Relaxed surfaces of V5Al17 (I4/mmm)

Miller indices refer to the conventional cell with roughly a = 3.8 Å, c = 46.3 Å. A slab's termination, or an adsorbate's site, needn't be the most stable one. Unless it was free, the lattice is the bulk crystal's, which may come from another functional.

A (112) slab (68 Al and 20 V atoms), relaxed in r2SCAN with the first 32 atoms held:
88
Lattice="5.3191 0 0 0 23.257 0 0 0 24.9832" pbc="T T F"
Al 1.33 12.33 10.544
Al 3.989 12.33 10.544
Al 0 3.471 10.862
V 2.66 3.482 10.864
Al 1.33 16.371 11.009
Al 3.989 16.371 11.009
V 0 7.575 11.335
Al 2.66 7.576 11.335
Al 1.33 20.456 11.479
Al 3.989 20.456 11.479
Al 1.33 1.28 11.949
Al 3.989 1.28 11.949
Al 0 14.16 12.093
V 2.66 14.161 12.093
Al 1.33 5.365 12.419
Al 3.989 5.365 12.419
V 0 18.255 12.564
Al 2.66 18.266 12.565
Al 1.33 9.406 12.884
Al 3.989 9.406 12.884
Al 0 22.345 13.035
V 2.66 22.345 13.035
Al 1.33 12.026 13.186
Al 3.989 12.026 13.186
V 0 3.178 13.506
Al 2.66 3.167 13.504
Al 1.33 16.067 13.651
Al 3.989 16.067 13.651
Al 0 7.272 13.977
V 2.66 7.271 13.977
Al 1.33 20.152 14.121
Al 3.989 20.152 14.121
Al 2.66 18.803 7.239
V 0 18.815 7.495
Al 1.358 9.93 7.597
Al 3.961 9.93 7.597
Al 0 22.933 7.729
Al 1.316 12.631 7.881
Al 4.003 12.631 7.881
V 2.66 22.901 7.941
Al 2.66 3.761 8.135
Al 1.287 16.693 8.342
Al 4.032 16.693 8.342
V 0 3.734 8.373
Al 0 7.779 8.54
V 2.66 7.96 8.799
Al 1.332 20.742 8.758
Al 3.987 20.742 8.758
Al 1.33 1.579 9.221
Al 3.989 1.579 9.221
Al 2.66 14.527 9.289
V 0 14.399 9.455
Al 1.332 5.673 9.652
Al 3.987 5.673 9.652
V 2.66 18.528 10.008
Al 0 18.572 9.993
Al 1.318 9.692 10.233
Al 4.001 9.692 10.233
Al 2.66 22.639 10.432
V 0 22.635 10.479
Al 1.33 0.986 14.581
Al 3.989 0.986 14.581
V 0 13.854 14.64
Al 2.66 13.865 14.663
Al 1.329 5.074 15.033
Al 3.99 5.074 15.033
V 2.66 17.975 15.177
Al 0 17.895 15.351
Al 1.315 9.072 15.668
Al 4.004 9.072 15.668
V 0 22.052 15.682
Al 2.66 22.029 15.796
Al 1.335 11.78 15.973
Al 3.984 11.78 15.973
Al 0 2.871 16.248
V 2.66 2.898 16.161
Al 1.373 15.717 16.302
Al 3.946 15.717 16.302
V 0 6.892 16.495
Al 2.66 7.018 16.75
Al 1.331 19.842 16.696
Al 3.988 19.842 16.696
Al 1.331 0.698 17.169
Al 3.988 0.698 17.169
V 2.66 13.637 17.173
Al 0 13.644 17.496
Al 1.331 4.824 17.612
Al 3.988 4.824 17.612

A (109) slab (68 Al and 20 V atoms), relaxed in r2SCAN with the first 49 atoms held:
88
Lattice="3.7611 0 0 -1.8806 28.6404 0 0 0 29.6896" pbc="T T F"
Al 0 12.516 11.508
Al 0 9.748 11.811
Al 1.881 22.449 11.79
Al 0 25.687 11.831
Al 0 6.979 12.114
V 1.881 19.727 12.127
V 0 4.204 12.412
Al 1.881 16.945 12.42
Al 0 1.44 12.718
Al 1.881 14.171 12.72
Al 1.881 11.405 13.025
Al 1.881 27.297 13.01
V 1.881 8.636 13.328
Al 0 21.337 13.307
Al 1.881 24.576 13.348
Al 1.881 5.868 13.631
Al 0 18.616 13.645
Al 1.881 3.102 13.936
Al 0 15.833 13.937
Al 1.881 0.328 14.235
V 0 13.069 14.244
Al 0 10.294 14.542
V 0 26.186 14.528
Al 0 7.525 14.845
Al 1.881 20.226 14.824
Al 0 23.464 14.865
Al 0 4.757 15.148
V 1.881 17.504 15.162
V 0 1.981 15.446
Al 1.881 14.722 15.454
Al 1.881 11.949 15.754
Al 1.881 27.857 15.752
Al 1.881 25.074 16.045
Al 1.881 9.182 16.059
Al 0 19.115 16.341
V 1.881 6.414 16.362
Al 1.881 22.353 16.382
Al 1.881 3.645 16.665
Al 0 16.394 16.679
Al 1.881 0.879 16.97
Al 0 13.611 16.972
V 0 10.846 17.278
Al 0 26.746 17.269
Al 0 8.071 17.576
V 0 23.964 17.562
Al 0 5.302 17.879
Al 1.881 18.003 17.858
Al 0 21.242 17.899
Al 0 2.534 18.182
Al 0 1.849 7.088
Al 1.881 7.437 8.021
Al 1.881 4.682 8.13
Al 0 28.073 8.648
V 1.881 2.014 8.665
Al 0 12.065 8.936
Al 0 9.205 9.07
V 0 6.395 9.429
Al 0 3.654 9.625
Al 0 0.878 10.003
Al 1.881 13.754 9.975
Al 1.881 26.84 10.221
V 1.881 10.805 10.312
Al 1.881 8.081 10.609
Al 0 20.844 10.687
Al 1.881 5.281 10.883
Al 0 18.063 10.925
Al 1.881 2.571 11.225
V 0 15.23 11.292
V 0 28.426 11.539
V 1.881 15.266 18.147
V 1.881 28.432 18.385
Al 1.881 12.481 18.466
Al 1.881 9.768 18.802
Al 1.881 25.625 18.766
Al 1.881 22.844 19.004
Al 1.881 6.964 19.062
V 1.881 4.273 19.333
Al 0 16.852 19.469
Al 1.881 1.328 19.593
Al 0 14.174 19.687
Al 0 11.397 20.066
V 0 8.672 20.235
Al 0 5.792 20.611
V 1.881 13.04 21.025
Al 1.881 15.621 21.046
Al 1.881 10.35 21.545
Al 1.881 7.553 21.627
Al 0 13.156 22.61

A (109) slab (68 Al and 20 V atoms), relaxed in r2SCAN with the first 33 atoms held:
88
Lattice="3.7611 0 0 -1.8806 28.6404 0 0 0 26.6824" pbc="T T F"
V 1.881 1.991 11.197
Al 0 14.739 11.211
Al 0 11.97 11.514
Al 1.881 24.671 11.493
Al 0 27.91 11.534
Al 0 9.202 11.817
V 1.881 21.95 11.831
V 0 6.427 12.115
Al 1.881 19.167 12.124
Al 0 3.662 12.421
Al 1.881 16.394 12.423
Al 0 0.879 12.714
Al 1.881 13.628 12.728
V 1.881 10.859 13.031
Al 0 23.56 13.01
Al 1.881 26.798 13.052
Al 1.881 8.091 13.334
Al 0 20.839 13.348
Al 1.881 5.324 13.639
Al 0 18.056 13.641
Al 1.881 2.551 13.938
V 0 15.292 13.947
Al 0 12.516 14.245
V 0 28.409 14.231
Al 0 9.748 14.548
Al 1.881 22.449 14.528
Al 0 25.687 14.569
Al 0 6.979 14.851
V 1.881 19.727 14.865
V 0 4.204 15.149
Al 1.881 16.945 15.158
Al 0 1.44 15.455
Al 1.881 14.171 15.457
Al 0 25.265 7.373
Al 0 22.527 7.597
Al 1.881 9.767 7.744
Al 1.881 7.037 7.897
Al 0 17.047 7.997
V 0 19.701 8.043
V 1.881 4.239 8.303
Al 1.881 26.901 8.3
Al 1.881 1.694 8.387
Al 0 14.34 8.483
Al 0 11.486 8.774
V 1.881 24.157 8.881
Al 1.881 21.357 8.98
V 0 8.645 9.132
Al 0 5.877 9.293
Al 1.881 18.526 9.3
Al 0 3.134 9.64
Al 1.881 15.844 9.686
Al 0 0.394 9.942
V 1.881 13.05 10.003
Al 0 25.786 9.966
Al 1.881 10.331 10.323
Al 0 23.022 10.312
Al 1.881 7.532 10.607
Al 0 20.27 10.594
Al 1.881 4.798 10.898
V 0 17.489 10.916
Al 1.881 27.364 15.745
Al 1.881 11.415 15.751
V 1.881 8.663 16.044
Al 1.881 24.616 16.077
Al 0 21.307 16.211
Al 1.881 5.891 16.376
Al 0 18.594 16.425
Al 1.881 3.147 16.673
Al 0 15.775 16.723
V 0 13.066 16.909
Al 1.881 0.404 17.095
V 0 26.275 17.172
Al 0 10.338 17.272
Al 0 7.645 17.653
V 1.881 17.358 17.701
Al 0 23.696 17.701
Al 0 4.82 17.994
Al 1.881 19.841 17.96
V 0 2.076 18.11
Al 1.881 14.697 18.223
Al 1.881 11.898 18.466
Al 1.881 27.906 18.469
Al 1.881 22.261 18.733
Al 1.881 25.219 18.728
V 1.881 6.511 18.922
Al 1.881 9.141 18.939
Al 1.881 3.573 19.335
Al 0 17.552 19.275
